Relaxed structures from a DFT study of an adlayer of CO on Si-terminated HfSi(210) (axes b < c < a)

They can include metastable forms and reference structures, such as a clean host or a free molecule. Learned potentials proposed many of the starting structures, and made any amorphous part.

A slab (CHf24OSi24), relaxed in rev-vdW-DF2 with the first 20 atoms held:
50
Lattice="11.48 0 0 -4.7718 9.3161 0 0 0 22.5" pbc="T T F"
Si 0.788 1.233 6
Si 4.815 4.577 6
Si -1.598 5.891 6
Si 2.429 9.235 6
Hf 9.566 1.217 6.156
Hf 3.223 2.393 6.156
Hf 7.18 5.875 6.156
Hf 0.837 7.051 6.156
Hf 6.514 2.595 6.669
Hf 0.172 3.771 6.669
Hf 4.129 7.253 6.669
Hf -2.214 8.428 6.669
Si 4.923 0.411 6.825
Si 8.95 3.754 6.825
Si 2.537 5.069 6.825
Si 6.564 8.412 6.825
Si 2.329 3.303 8.543
Si 7.395 4.618 8.543
Si -0.057 7.961 8.543
Si 5.009 9.276 8.543
Hf 4.684 4.617 8.744
Hf 0.741 1.107 8.754
Hf -1.648 5.768 8.76
Hf 2.298 9.262 8.758
Hf 4.03 1.337 9.23
Hf 1.641 6.001 9.216
Hf 6.788 7.14 9.245
Si 6.463 2.514 9.34
Hf 9.185 2.488 9.254
Si -2.312 8.419 9.346
Si 0.075 3.766 9.355
Si 4.074 7.181 9.387
Si 4.998 3.267 11.205
Hf 7.388 4.528 11.188
Hf -0.148 8.021 11.169
Hf 4.995 9.189 11.193
Hf 2.26 3.383 11.296
Si -0.147 2.078 11.352
Si -2.526 6.742 11.355
Si 2.592 7.984 11.374
Hf 1.604 0.089 11.625
Hf 6.744 1.232 11.623
Hf -0.816 4.732 11.635
Hf 4.37 5.867 11.751
Si 1.497 5.939 11.964
Si 4.014 1.193 12.054
Si 9.036 2.528 12.068
Si 6.679 7.207 12.065
C 3.107 4.339 13.019
O 3.851 4.982 13.77

A slab (CHf24OSi24), relaxed in rev-vdW-DF2 with the first 20 atoms held:
50
Lattice="11.48 0 0 -4.7718 9.3161 0 0 0 22.5" pbc="T T F"
Si 0.788 1.233 6
Si 4.815 4.577 6
Si -1.598 5.891 6
Si 2.429 9.235 6
Hf 9.566 1.217 6.156
Hf 3.223 2.393 6.156
Hf 7.18 5.875 6.156
Hf 0.837 7.051 6.156
Hf 6.514 2.595 6.669
Hf 0.172 3.771 6.669
Hf 4.129 7.253 6.669
Hf -2.214 8.428 6.669
Si 4.923 0.411 6.825
Si 8.95 3.754 6.825
Si 2.537 5.069 6.825
Si 6.564 8.412 6.825
Si 2.329 3.303 8.543
Si 7.395 4.618 8.543
Si -0.057 7.961 8.543
Si 5.009 9.276 8.543
Hf 0.737 1.109 8.762
Hf 4.685 4.615 8.756
Hf -1.65 5.769 8.762
Hf 2.3 9.273 8.755
Hf 4.025 1.34 9.234
Hf 1.649 6 9.242
Hf 9.178 2.485 9.251
Hf 6.79 7.145 9.256
Si 6.449 2.531 9.358
Si 0.079 3.761 9.353
Si 4.063 7.196 9.363
Si -2.308 8.418 9.353
Hf 2.24 3.333 11.183
Hf 7.368 4.532 11.19
Hf -0.143 7.996 11.181
Hf 4.983 9.195 11.191
Si 4.952 3.325 11.341
Si 2.566 7.978 11.349
Si -0.148 2.078 11.362
Si -2.536 6.739 11.36
Hf 1.595 0.093 11.629
Hf 6.745 1.242 11.626
Hf -0.793 4.748 11.633
Hf 4.372 5.884 11.693
Si 4 1.196 12.053
Si 9.038 2.548 12.062
Si 1.588 5.859 12.05
Si 6.664 7.225 12.062
C 4.373 5.138 13.8
O 4.375 4.751 14.885

A slab (CHf24OSi24), relaxed in rev-vdW-DF2 with the first 20 atoms held:
50
Lattice="11.48 0 0 -4.7718 9.3161 0 0 0 22.5" pbc="T T F"
Si 0.788 1.233 6
Si 4.815 4.577 6
Si -1.598 5.891 6
Si 2.429 9.235 6
Hf 9.566 1.217 6.156
Hf 3.223 2.393 6.156
Hf 7.18 5.875 6.156
Hf 0.837 7.051 6.156
Hf 6.514 2.595 6.669
Hf 0.172 3.771 6.669
Hf 4.129 7.253 6.669
Hf -2.214 8.428 6.669
Si 4.923 0.411 6.825
Si 8.95 3.754 6.825
Si 2.537 5.069 6.825
Si 6.564 8.412 6.825
Si 2.329 3.303 8.543
Si 7.395 4.618 8.543
Si -0.057 7.961 8.543
Si 5.009 9.276 8.543
Hf 2.3 9.283 8.731
Hf 0.731 1.106 8.77
Hf 4.69 4.615 8.761
Hf -1.646 5.772 8.757
Hf 4.031 1.339 9.243
Hf 9.177 2.485 9.236
Hf 1.641 5.986 9.215
Hf 6.8 7.137 9.249
Si 0.075 3.756 9.345
Si 6.452 2.524 9.39
Si 4.074 7.184 9.354
Si -2.311 8.421 9.352
Hf 2.251 3.348 11.179
Hf 7.361 4.549 11.186
Si 2.527 7.925 11.186
Hf -0.153 8.005 11.179
Hf 4.935 9.197 11.306
Si -0.127 2.091 11.378
Si 4.958 3.316 11.367
Si -2.53 6.737 11.353
Hf 1.609 0.089 11.638
Hf -0.761 4.776 11.616
Hf 4.376 5.902 11.627
Hf 6.775 1.208 11.751
Si 9.082 2.658 11.97
Si 3.987 1.195 12.075
Si 1.629 5.87 12.059
Si 6.681 7.189 12.071
C 8.473 0.125 13.034
O 7.525 0.397 13.769

A slab (CHf24OSi24), relaxed in rev-vdW-DF2 with the first 20 atoms held:
50
Lattice="11.48 0 0 -4.7718 9.3161 0 0 0 22.5" pbc="T T F"
Si 0.788 1.233 6
Si 4.815 4.577 6
Si -1.598 5.891 6
Si 2.429 9.235 6
Hf 9.566 1.217 6.156
Hf 3.223 2.393 6.156
Hf 7.18 5.875 6.156
Hf 0.837 7.051 6.156
Hf 6.514 2.595 6.669
Hf 0.172 3.771 6.669
Hf 4.129 7.253 6.669
Hf -2.214 8.428 6.669
Si 4.923 0.411 6.825
Si 8.95 3.754 6.825
Si 2.537 5.069 6.825
Si 6.564 8.412 6.825
Si 2.329 3.303 8.543
Si 7.395 4.618 8.543
Si -0.057 7.961 8.543
Si 5.009 9.276 8.543
Hf 4.69 4.611 8.747
Hf 0.738 1.11 8.764
Hf -1.638 5.764 8.752
Hf 2.299 9.267 8.76
Hf 4.026 1.338 9.245
Hf 9.176 2.482 9.242
Hf 1.65 5.996 9.24
Hf 6.79 7.149 9.233
Si -2.301 8.417 9.342
Si 6.452 2.519 9.354
Si 0.078 3.765 9.373
Si 4.067 7.184 9.354
Hf 2.26 3.304 11.172
Hf 7.382 4.526 11.185
Hf 4.992 9.193 11.187
Si -2.568 6.744 11.261
Hf -0.159 7.984 11.281
Si -0.145 2.083 11.351
Si 4.966 3.322 11.355
Si 2.577 7.976 11.386
Hf 1.602 0.102 11.611
Hf 6.759 1.251 11.629
Hf 4.403 5.905 11.618
Hf -0.766 4.81 11.74
Si 1.736 5.781 12.01
Si 3.995 1.22 12.06
Si 9.048 2.547 12.068
Si 6.673 7.222 12.057
C -0.499 6.439 13.117
O -0.377 7.51 13.677

A slab (CHf24OSi24), relaxed in rev-vdW-DF2 with the first 20 atoms held:
50
Lattice="11.48 0 0 -4.7718 9.3161 0 0 0 22.5" pbc="T T F"
Si 0.788 1.233 6
Si 4.815 4.577 6
Si -1.598 5.891 6
Si 2.429 9.235 6
Hf 9.566 1.217 6.156
Hf 3.223 2.393 6.156
Hf 7.18 5.875 6.156
Hf 0.837 7.051 6.156
Hf 6.514 2.595 6.669
Hf 0.172 3.771 6.669
Hf 4.129 7.253 6.669
Hf -2.214 8.428 6.669
Si 4.923 0.411 6.825
Si 8.95 3.754 6.825
Si 2.537 5.069 6.825
Si 6.564 8.412 6.825
Si 2.329 3.303 8.543
Si 7.395 4.618 8.543
Si -0.057 7.961 8.543
Si 5.009 9.276 8.543
Hf 4.684 4.613 8.749
Hf -1.645 5.762 8.747
Hf 0.73 1.105 8.764
Hf 2.306 9.285 8.752
Hf 4.029 1.342 9.245
Hf 9.176 2.494 9.245
Hf 1.638 5.987 9.217
Hf 6.8 7.131 9.236
Si 0.075 3.75 9.345
Si -2.312 8.421 9.342
Si 6.449 2.531 9.363
Si 4.069 7.181 9.377
Hf 2.23 3.345 11.179
Hf 7.368 4.543 11.192
Hf -0.161 8.008 11.179
Si 2.491 7.973 11.23
Si -2.492 6.727 11.305
Hf 4.953 9.13 11.31
Si -0.154 2.07 11.367
Si 4.94 3.327 11.351
Hf 1.599 0.08 11.631
Hf 6.738 1.246 11.634
Hf -0.79 4.731 11.623
Hf 4.349 5.934 11.743
Si 9.032 2.571 12.044
Si 1.576 5.872 12.038
Si 6.765 7.162 12.013
Si 3.987 1.203 12.069
C 4.466 7.973 13.038
O 4.181 7.024 13.763

A slab (C4Hf24O4Si24), relaxed in rev-vdW-DF2 with the first 20 atoms held:
56
Lattice="11.48 0 0 -4.7718 9.3161 0 0 0 22.5" pbc="T T F"
Si 0.788 1.233 6
Si 4.815 4.577 6
Si -1.598 5.891 6
Si 2.429 9.235 6
Hf 9.566 1.217 6.156
Hf 3.223 2.393 6.156
Hf 7.18 5.875 6.156
Hf 0.837 7.051 6.156
Hf 6.514 2.595 6.669
Hf 0.172 3.771 6.669
Hf 4.129 7.253 6.669
Hf -2.214 8.428 6.669
Si 4.923 0.411 6.825
Si 8.95 3.754 6.825
Si 2.537 5.069 6.825
Si 6.564 8.412 6.825
Si 2.329 3.303 8.543
Si 7.395 4.618 8.543
Si -0.057 7.961 8.543
Si 5.009 9.276 8.543
Hf 0.74 1.106 8.742
Hf 4.686 4.618 8.742
Hf 2.306 9.273 8.738
Hf -1.647 5.775 8.757
Hf 4.033 1.328 9.21
Hf 9.183 2.483 9.204
Hf 1.654 5.996 9.22
Hf 6.801 7.143 9.22
Si 6.468 2.507 9.371
Si 0.075 3.785 9.355
Si 4.081 7.166 9.383
Si -2.312 8.435 9.368
Si -0.19 2.1 11.172
Si 4.96 3.266 11.178
Si 2.546 7.907 11.2
Hf 2.239 3.279 11.281
Hf 7.335 4.543 11.315
Si -2.552 6.768 11.252
Hf -0.159 8.001 11.265
Hf 4.936 9.197 11.303
Hf -0.734 4.844 11.729
Hf 1.612 0.157 11.756
Hf 6.824 1.221 11.758
Hf 4.432 5.875 11.769
Si 4.106 1.211 11.982
Si 9.131 2.644 11.979
Si 1.729 5.819 12.037
Si 6.724 7.299 11.986
C 8.512 0.162 13.059
C 1.759 2.166 13.051
C 6.124 4.823 13.062
C -0.498 6.468 13.127
O -0.377 7.536 13.681
O 7.55 0.423 13.774
O 1.406 1.245 13.777
O 5.162 5.069 13.783

A slab (C4Hf24O4Si24), relaxed in rev-vdW-DF2 with the first 20 atoms held:
56
Lattice="11.48 0 0 -4.7718 9.3161 0 0 0 22.5" pbc="T T F"
Si 0.788 1.233 6
Si 4.815 4.577 6
Si -1.598 5.891 6
Si 2.429 9.235 6
Hf 9.566 1.217 6.156
Hf 3.223 2.393 6.156
Hf 7.18 5.875 6.156
Hf 0.837 7.051 6.156
Hf 6.514 2.595 6.669
Hf 0.172 3.771 6.669
Hf 4.129 7.253 6.669
Hf -2.214 8.428 6.669
Si 4.923 0.411 6.825
Si 8.95 3.754 6.825
Si 2.537 5.069 6.825
Si 6.564 8.412 6.825
Si 2.329 3.303 8.543
Si 7.395 4.618 8.543
Si -0.057 7.961 8.543
Si 5.009 9.276 8.543
Hf 2.301 9.28 8.732
Hf 0.734 1.101 8.763
Hf 4.692 4.616 8.759
Hf -1.651 5.767 8.764
Hf 4.031 1.335 9.241
Hf 9.185 2.484 9.224
Hf 1.64 5.983 9.227
Hf 6.802 7.14 9.237
Si 6.459 2.521 9.393
Si 0.082 3.749 9.353
Si 4.077 7.179 9.351
Si -2.308 8.413 9.36
Hf 2.258 3.344 11.182
Si 2.536 7.921 11.197
Hf -0.145 8.002 11.185
Si -0.111 2.09 11.312
Si 4.943 3.304 11.337
Hf 7.361 4.515 11.282
Si -2.529 6.747 11.331
Hf 4.936 9.202 11.307
Hf 4.38 5.904 11.626
Hf 1.606 0.111 11.714
Hf 6.786 1.207 11.747
Hf -0.766 4.793 11.693
Si 9.131 2.602 11.955
Si 6.677 7.211 12.028
Si 4.016 1.195 12.081
Si 1.655 5.863 12.06
C 8.494 0.188 13.046
C 7.132 4.383 13.484
O 7.542 0.465 13.775
C 0.885 0.655 13.76
C -1.254 5.307 13.824
O 6.993 4.308 14.627
O 0.523 0.942 14.813
O -1.499 5.562 14.916

A slab (C4Hf24O4Si24), relaxed in rev-vdW-DF2 with the first 20 atoms held:
56
Lattice="11.48 0 0 -4.7718 9.3161 0 0 0 22.5" pbc="T T F"
Si 0.788 1.233 6
Si 4.815 4.577 6
Si -1.598 5.891 6
Si 2.429 9.235 6
Hf 9.566 1.217 6.156
Hf 3.223 2.393 6.156
Hf 7.18 5.875 6.156
Hf 0.837 7.051 6.156
Hf 6.514 2.595 6.669
Hf 0.172 3.771 6.669
Hf 4.129 7.253 6.669
Hf -2.214 8.428 6.669
Si 4.923 0.411 6.825
Si 8.95 3.754 6.825
Si 2.537 5.069 6.825
Si 6.564 8.412 6.825
Si 2.329 3.303 8.543
Si 7.395 4.618 8.543
Si -0.057 7.961 8.543
Si 5.009 9.276 8.543
Hf 0.734 1.116 8.745
Hf 4.689 4.603 8.741
Hf -1.652 5.774 8.745
Hf 2.303 9.261 8.741
Hf 4.033 1.352 9.21
Hf 9.191 2.484 9.217
Hf 1.647 6.01 9.21
Hf 6.805 7.142 9.217
Si 6.483 2.496 9.362
Si 0.074 3.803 9.363
Si 4.097 7.154 9.362
Si -2.312 8.461 9.363
Si -0.126 2.167 11.218
Si 5.042 3.284 11.215
Si -2.512 6.825 11.219
Si 2.656 7.942 11.215
Hf 2.276 3.435 11.275
Hf 7.476 4.491 11.286
Hf -0.11 8.093 11.275
Hf 5.09 9.149 11.286
Hf 1.565 0.108 11.763
Hf 6.742 1.201 11.755
Hf -0.821 4.766 11.763
Hf 4.356 5.859 11.755
Si 3.921 1.319 11.963
Si 9.104 2.407 11.966
Si 1.535 5.977 11.963
Si 6.718 7.065 11.967
C 3.11 4.326 13.04
C 8.69 4.655 13.047
C 0.725 8.984 13.04
C 6.304 9.313 13.047
O 0.547 0.256 13.786
O 6.264 0.286 13.779
O -1.838 4.913 13.786
O 3.878 4.944 13.779

A slab (C4Hf24O4Si24), relaxed in rev-vdW-DF2 with the first 20 atoms held:
56
Lattice="11.48 0 0 -4.7718 9.3161 0 0 0 22.5" pbc="T T F"
Si 0.788 1.233 6
Si 4.815 4.577 6
Si -1.598 5.891 6
Si 2.429 9.235 6
Hf 9.566 1.217 6.156
Hf 3.223 2.393 6.156
Hf 7.18 5.875 6.156
Hf 0.837 7.051 6.156
Hf 6.514 2.595 6.669
Hf 0.172 3.771 6.669
Hf 4.129 7.253 6.669
Hf -2.214 8.428 6.669
Si 4.923 0.411 6.825
Si 8.95 3.754 6.825
Si 2.537 5.069 6.825
Si 6.564 8.412 6.825
Si 2.329 3.303 8.543
Si 7.395 4.618 8.543
Si -0.057 7.961 8.543
Si 5.009 9.276 8.543
Hf 0.739 1.109 8.745
Hf 4.684 4.615 8.743
Hf -1.647 5.767 8.745
Hf 2.298 9.273 8.743
Hf 4.032 1.341 9.208
Hf 9.186 2.487 9.21
Hf 1.647 5.999 9.208
Hf 6.8 7.145 9.21
Si 6.467 2.506 9.373
Si 0.073 3.786 9.372
Si 4.082 7.164 9.373
Si -2.314 8.444 9.372
Si -0.195 2.098 11.182
Si 4.945 3.265 11.18
Si -2.581 6.755 11.182
Si 2.56 7.924 11.181
Hf 2.217 3.297 11.301
Hf 7.326 4.532 11.303
Hf -0.169 7.955 11.301
Hf 4.94 9.191 11.303
Hf 1.611 0.149 11.77
Hf 6.81 1.22 11.766
Hf -0.775 4.807 11.77
Hf 4.424 5.877 11.766
Si 4.099 1.204 11.98
Si 9.116 2.627 11.985
Si 1.713 5.862 11.98
Si 6.729 7.285 11.985
C 8.513 0.16 13.057
C 1.749 2.16 13.059
C 6.124 4.808 13.056
C -0.638 6.818 13.059
O 7.552 0.416 13.776
O 1.404 1.231 13.782
O 5.163 5.064 13.775
O -0.983 5.89 13.782

A slab (C6Hf24O6Si24), relaxed in rev-vdW-DF2 with the first 20 atoms held:
60
Lattice="11.48 0 0 -4.7718 9.3161 0 0 0 22.5" pbc="T T F"
Si 0.788 1.233 6
Si 4.815 4.577 6
Si -1.598 5.891 6
Si 2.429 9.235 6
Hf 9.566 1.217 6.156
Hf 3.223 2.393 6.156
Hf 7.18 5.875 6.156
Hf 0.837 7.051 6.156
Hf 6.514 2.595 6.669
Hf 0.172 3.771 6.669
Hf 4.129 7.253 6.669
Hf -2.214 8.428 6.669
Si 4.923 0.411 6.825
Si 8.95 3.754 6.825
Si 2.537 5.069 6.825
Si 6.564 8.412 6.825
Si 2.329 3.303 8.543
Si 7.395 4.618 8.543
Si -0.057 7.961 8.543
Si 5.009 9.276 8.543
Hf 4.687 4.607 8.743
Hf 2.301 9.265 8.743
Hf 0.736 1.103 8.755
Hf -1.65 5.761 8.755
Hf 4.026 1.334 9.215
Hf 9.189 2.484 9.24
Hf 1.64 5.992 9.215
Hf 6.803 7.142 9.24
Si 6.479 2.507 9.367
Si 0.073 3.76 9.355
Si 4.094 7.165 9.367
Si -2.313 8.418 9.355
Si 5 3.27 11.194
Si 2.614 7.928 11.194
Si -0.125 2.105 11.315
Hf 2.269 3.42 11.294
Hf 7.376 4.52 11.273
Si -2.511 6.763 11.315
Hf -0.117 8.078 11.294
Hf 4.99 9.178 11.273
Hf 1.584 0.111 11.699
Hf 6.768 1.211 11.749
Hf -0.802 4.769 11.7
Hf 4.383 5.869 11.749
Si 3.933 1.296 11.98
Si 9.097 2.541 12.024
Si 1.548 5.954 11.98
Si 6.711 7.199 12.023
C 3.15 4.331 13.032
C 0.764 8.989 13.032
C 7.145 4.392 13.475
C 4.759 9.049 13.475
O 6.306 0.289 13.772
C 1.109 0.788 13.786
O 3.921 4.947 13.772
C -1.278 5.452 13.784
O 7.018 4.315 14.617
O 4.632 8.972 14.617
O -1.524 5.805 14.848
O 0.865 1.138 14.851

A slab (C6Hf24O6Si24), relaxed in rev-vdW-DF2 with the first 20 atoms held:
60
Lattice="11.48 0 0 -4.7718 9.3161 0 0 0 22.5" pbc="T T F"
Si 0.788 1.233 6
Si 4.815 4.577 6
Si -1.598 5.891 6
Si 2.429 9.235 6
Hf 9.566 1.217 6.156
Hf 3.223 2.393 6.156
Hf 7.18 5.875 6.156
Hf 0.837 7.051 6.156
Hf 6.514 2.595 6.669
Hf 0.172 3.771 6.669
Hf 4.129 7.253 6.669
Hf -2.214 8.428 6.669
Si 4.923 0.411 6.825
Si 8.95 3.754 6.825
Si 2.537 5.069 6.825
Si 6.564 8.412 6.825
Si 2.329 3.303 8.543
Si 7.395 4.618 8.543
Si -0.057 7.961 8.543
Si 5.009 9.276 8.543
Hf 4.683 4.62 8.747
Hf 2.301 9.266 8.733
Hf 0.731 1.105 8.765
Hf -1.642 5.767 8.759
Hf 4.03 1.341 9.244
Hf 9.178 2.481 9.244
Hf 1.647 5.993 9.238
Hf 6.797 7.146 9.25
Si 6.447 2.532 9.366
Si 0.079 3.752 9.363
Si 4.063 7.193 9.365
Si -2.303 8.415 9.366
Hf 2.251 3.331 11.18
Hf 7.374 4.545 11.189
Si -0.139 2.088 11.338
Si 4.957 3.345 11.304
Si -2.526 6.733 11.3
Hf -0.147 8.01 11.271
Si 2.561 7.959 11.316
Hf 4.982 9.17 11.281
Hf 1.603 0.121 11.701
Hf 6.755 1.254 11.674
Hf -0.799 4.756 11.72
Hf 4.391 5.888 11.693
Si 3.997 1.256 12.03
Si 9.054 2.564 12.014
Si 1.643 5.836 12.036
Si 6.714 7.176 12.044
C -0.241 8.033 13.489
C 4.72 8.999 13.475
C 6.587 1.821 13.838
C -1.625 5.096 13.765
C 4.445 5.142 13.806
C 1.138 0.496 13.866
O -0.295 8.038 14.642
O 4.579 8.911 14.618
O -2.065 5.277 14.813
O 6.497 2.123 14.942
O 4.478 4.757 14.888
O 0.917 0.679 14.977

A slab (C6Hf24O6Si24), relaxed in rev-vdW-DF2 with the first 20 atoms held:
60
Lattice="11.48 0 0 -4.7718 9.3161 0 0 0 22.5" pbc="T T F"
Si 0.788 1.233 6
Si 4.815 4.577 6
Si -1.598 5.891 6
Si 2.429 9.235 6
Hf 9.566 1.217 6.156
Hf 3.223 2.393 6.156
Hf 7.18 5.875 6.156
Hf 0.837 7.051 6.156
Hf 6.514 2.595 6.669
Hf 0.172 3.771 6.669
Hf 4.129 7.253 6.669
Hf -2.214 8.428 6.669
Si 4.923 0.411 6.825
Si 8.95 3.754 6.825
Si 2.537 5.069 6.825
Si 6.564 8.412 6.825
Si 2.329 3.303 8.543
Si 7.395 4.618 8.543
Si -0.057 7.961 8.543
Si 5.009 9.276 8.543
Hf 4.687 4.607 8.743
Hf 2.301 9.265 8.743
Hf 0.736 1.103 8.755
Hf -1.649 5.761 8.755
Hf 4.026 1.335 9.215
Hf 9.189 2.484 9.24
Hf 1.641 5.993 9.216
Hf 6.803 7.143 9.239
Si 6.48 2.507 9.367
Si 0.073 3.761 9.356
Si 4.094 7.165 9.367
Si -2.313 8.418 9.354
Si 5.001 3.27 11.194
Si 2.615 7.929 11.194
Si -0.124 2.106 11.319
Hf 2.269 3.42 11.295
Hf 7.377 4.521 11.273
Si -2.511 6.764 11.313
Hf -0.116 8.078 11.294
Hf 4.991 9.179 11.273
Hf 1.586 0.111 11.696
Hf 6.769 1.212 11.749
Hf -0.801 4.77 11.702
Hf 4.384 5.87 11.749
Si 3.934 1.296 11.979
Si 9.097 2.542 12.024
Si 1.549 5.955 11.98
Si 6.712 7.199 12.023
C 3.151 4.331 13.032
C 0.766 8.988 13.032
C 7.155 4.4 13.476
C 4.768 9.058 13.476
O 6.308 0.289 13.772
C 1.136 0.756 13.799
O 3.922 4.947 13.772
C -1.273 5.484 13.776
O 7.033 4.329 14.619
O 4.646 8.985 14.619
O -1.517 5.855 14.835
O 0.907 1.088 14.874

A slab (C6Hf24O6Si24), relaxed in rev-vdW-DF2 with the first 20 atoms held:
60
Lattice="11.48 0 0 -4.7718 9.3161 0 0 0 22.5" pbc="T T F"
Si 0.788 1.233 6
Si 4.815 4.577 6
Si -1.598 5.891 6
Si 2.429 9.235 6
Hf 9.566 1.217 6.156
Hf 3.223 2.393 6.156
Hf 7.18 5.875 6.156
Hf 0.837 7.051 6.156
Hf 6.514 2.595 6.669
Hf 0.172 3.771 6.669
Hf 4.129 7.253 6.669
Hf -2.214 8.428 6.669
Si 4.923 0.411 6.825
Si 8.95 3.754 6.825
Si 2.537 5.069 6.825
Si 6.564 8.412 6.825
Si 2.329 3.303 8.543
Si 7.395 4.618 8.543
Si -0.057 7.961 8.543
Si 5.009 9.276 8.543
Hf 4.688 4.61 8.716
Hf 2.305 9.266 8.736
Hf 0.743 1.098 8.753
Hf -1.646 5.761 8.75
Hf 4.034 1.336 9.229
Hf 9.19 2.475 9.234
Hf 1.639 5.99 9.208
Hf 6.804 7.134 9.239
Si 6.487 2.507 9.381
Si 0.075 3.754 9.351
Si 4.092 7.164 9.362
Si -2.313 8.413 9.352
Si 4.957 3.282 11.119
Si 2.613 7.939 11.195
Si -0.089 2.081 11.295
Hf 2.264 3.416 11.288
Hf 7.36 4.516 11.276
Si -2.511 6.746 11.322
Hf -0.128 8.063 11.269
Hf 5.006 9.168 11.273
Hf 1.599 0.095 11.7
Hf -0.803 4.75 11.695
Hf 4.371 5.865 11.73
Hf 6.755 1.282 11.856
Si 3.95 1.302 12.026
Si 9.155 2.513 11.995
Si 1.545 5.953 11.963
Si 6.712 7.172 12.028
C 3.149 4.328 13.025
C 6.978 2.997 13.136
C 0.811 8.819 13.06
C 4.782 9.023 13.479
O 7.041 4.077 13.668
C 1.124 0.753 13.795
O 3.921 4.941 13.761
C -1.484 5.267 13.762
O 6.324 0.021 13.862
O 4.669 8.94 14.622
O -1.839 5.534 14.821
O 0.882 1.093 14.864

A slab (C8Hf24O8Si24), relaxed in rev-vdW-DF2 with the first 20 atoms held:
64
Lattice="11.48 0 0 -4.7718 9.3161 0 0 0 22.5" pbc="T T F"
Si 0.788 1.233 6
Si 4.815 4.577 6
Si -1.598 5.891 6
Si 2.429 9.235 6
Hf 9.566 1.217 6.156
Hf 3.223 2.393 6.156
Hf 7.18 5.875 6.156
Hf 0.837 7.051 6.156
Hf 6.514 2.595 6.669
Hf 0.172 3.771 6.669
Hf 4.129 7.253 6.669
Hf -2.214 8.428 6.669
Si 4.923 0.411 6.825
Si 8.95 3.754 6.825
Si 2.537 5.069 6.825
Si 6.564 8.412 6.825
Si 2.329 3.303 8.543
Si 7.395 4.618 8.543
Si -0.057 7.961 8.543
Si 5.009 9.276 8.543
Hf 0.729 1.117 8.74
Hf 4.688 4.613 8.743
Hf -1.652 5.764 8.737
Hf 2.299 9.281 8.753
Hf 4.024 1.334 9.242
Hf 9.18 2.498 9.233
Hf 1.654 6.001 9.242
Hf 6.793 7.147 9.237
Si -2.307 8.415 9.344
Si 6.444 2.528 9.363
Si 0.075 3.783 9.397
Si 4.06 7.195 9.37
Si -2.549 6.747 11.24
Si -0.135 2.073 11.259
Hf 2.262 3.325 11.268
Si 4.968 3.311 11.306
Hf 7.375 4.52 11.273
Hf -0.145 8.011 11.259
Si 2.571 7.995 11.318
Hf 4.996 9.194 11.288
Hf 1.611 0.097 11.65
Hf 6.751 1.231 11.699
Hf 4.417 5.905 11.667
Hf -0.736 4.796 11.853
Si 4.022 1.213 12.01
Si 9.065 2.531 11.979
Si 1.719 5.859 12.011
Si 6.709 7.217 12.011
C -0.513 6.516 13.117
C 2.429 3.329 13.486
C 7.319 4.417 13.494
C 5.059 9.225 13.511
O -0.425 7.577 13.684
C 6.631 0.498 13.813
C -0.634 3.74 13.81
C 4.407 6.077 13.907
C -2.976 9.286 13.89
O 2.524 3.326 14.636
O 7.275 4.358 14.645
O 5.09 9.251 14.664
O -0.572 3.248 14.848
O 6.582 0.104 14.89
O 4.402 6.181 15.048
O -2.876 9.219 15.029

A slab (C8Hf24O8Si24), relaxed in rev-vdW-DF2 with the first 20 atoms held:
64
Lattice="11.48 0 0 -4.7718 9.3161 0 0 0 22.5" pbc="T T F"
Si 0.788 1.233 6
Si 4.815 4.577 6
Si -1.598 5.891 6
Si 2.429 9.235 6
Hf 9.566 1.217 6.156
Hf 3.223 2.393 6.156
Hf 7.18 5.875 6.156
Hf 0.837 7.051 6.156
Hf 6.514 2.595 6.669
Hf 0.172 3.771 6.669
Hf 4.129 7.253 6.669
Hf -2.214 8.428 6.669
Si 4.923 0.411 6.825
Si 8.95 3.754 6.825
Si 2.537 5.069 6.825
Si 6.564 8.412 6.825
Si 2.329 3.303 8.543
Si 7.395 4.618 8.543
Si -0.057 7.961 8.543
Si 5.009 9.276 8.543
Hf 4.68 4.614 8.746
Hf 2.294 9.273 8.747
Hf 0.734 1.104 8.753
Hf -1.652 5.761 8.755
Hf 4.032 1.337 9.242
Hf 9.179 2.489 9.249
Hf 1.647 5.995 9.242
Hf 6.793 7.148 9.248
Si 6.442 2.537 9.368
Si 0.079 3.75 9.365
Si 4.057 7.194 9.369
Si -2.306 8.408 9.365
Si -0.156 2.069 11.311
Hf 2.226 3.33 11.278
Si 4.938 3.321 11.31
Hf 7.355 4.52 11.284
Si -2.54 6.726 11.313
Hf -0.158 7.989 11.279
Si 2.554 7.979 11.311
Hf 4.971 9.178 11.284
Hf 1.597 0.092 11.683
Hf 6.75 1.244 11.676
Hf -0.79 4.75 11.687
Hf 4.364 5.902 11.677
Si 4.006 1.223 12.014
Si 9.073 2.542 12.017
Si 1.619 5.88 12.012
Si 6.688 7.199 12.014
C 2.037 3.285 13.492
C 7.175 4.404 13.495
C -0.313 7.957 13.496
C 4.828 9.071 13.499
C 1.35 0.08 13.919
C 6.586 1.114 13.916
C -1.116 4.816 13.911
C 4.154 5.777 13.914
O 1.936 3.264 14.641
O 7.081 4.347 14.643
O -0.393 7.943 14.646
O 4.753 9.018 14.649
O -1.26 4.839 15.047
O 1.247 0.058 15.06
O 6.504 1.071 15.058
O 4.05 5.737 15.054
